Relaxed crystal structures

Sr3Ga8 (Immm), relaxed in r2SCAN:
{"group": "Immm", "cell": {"a": 4.34, "b": 4.593, "c": 25.753}, "sites": [["Sr", "2a", 0, 0, 0], ["Sr", "4j", 0.5, 0, 0.1479], ["Ga", "4i", 0, 0, 0.2492], ["Ga", "4i", 0, 0, 0.4512], ["Ga", "4j", 0.5, 0, 0.3065], ["Ga", "4j", 0.5, 0, 0.4045]]}

Sr2CuGa7 (P-4m2), relaxed in r2SCAN:
{"group": "P-4m2", "cell": {"a": 4.325, "c": 10.802}, "sites": [["Sr", "2g", 0, 0.5, 0.246], ["Cu", "1a", 0, 0, 0], ["Ga", "1b", 0.5, 0.5, 0], ["Ga", "1c", 0.5, 0.5, 0.5], ["Ga", "1d", 0, 0, 0.5], ["Ga", "2g", 0, 0.5, 0.6376], ["Ga", "2g", 0, 0.5, 0.8743]]}

Sr2CuGa7 (P4mm), relaxed in r2SCAN:
{"group": "P4mm", "cell": {"a": 4.315, "c": 10.868}, "sites": [["Sr", "1a", 0, 0, 0], ["Sr", "1b", 0.5, 0.5, 0.4945], ["Ga", "2c", 0.5, 0, 0.2546], ["Ga", "2c", 0.5, 0, 0.7442], ["Cu", "1a", 0, 0, 0.3731], ["Ga", "1a", 0, 0, 0.6007], ["Ga", "1b", 0.5, 0.5, 0.8804], ["Ga", "1b", 0.5, 0.5, 0.1139]]}

SrCo2Ga3 (Cmcm), relaxed in r2SCAN:
{"group": "Cmcm", "cell": {"a": 10.21, "b": 8.097, "c": 4.984}, "sites": [["Sr", "4c", 0, 0.1613, 0.25], ["Co", "8e", 0.2933, 0, 0], ["Ga", "4c", 0, 0.5637, 0.25], ["Ga", "8g", 0.1964, 0.7727, 0.25]]}

SrCo2Ga3 (P6/mmm), relaxed in r2SCAN:
{"group": "P6/mmm", "cell": {"a": 5.546, "c": 3.816}, "sites": [["Sr", "1a", 0, 0, 0], ["Co", "2c", "1/3", "2/3", 0], ["Ga", "3g", 0.5, 0, 0.5]]}

BaSr2Ga4 (Immm), relaxed in r2SCAN:
{"group": "Immm", "cell": {"a": 4.408, "b": 4.972, "c": 19.357}, "sites": [["Ba", "2a", 0, 0, 0], ["Sr", "4j", 0.5, 0, 0.1843], ["Ga", "4i", 0, 0, 0.432], ["Ga", "4j", 0.5, 0, 0.3654]]}

Sr2PdGa3 (P6/mmm), relaxed in r2SCAN:
{"group": "P6/mmm", "cell": {"a": 8.634, "c": 4.741}, "sites": [["Sr", "1a", 0, 0, 0], ["Sr", "3f", 0.5, 0, 0], ["Pd", "2d", "1/3", "2/3", 0.5], ["Ga", "6m", 0.1673, 0.3346, 0.5]]}

Sr2CuGa3 (P6/mmm), relaxed in r2SCAN:
{"group": "P6/mmm", "cell": {"a": 8.571, "c": 4.717}, "sites": [["Sr", "1a", 0, 0, 0], ["Sr", "3f", 0.5, 0, 0], ["Cu", "2d", "1/3", "2/3", 0.5], ["Ga", "6m", 0.1693, 0.3386, 0.5]]}
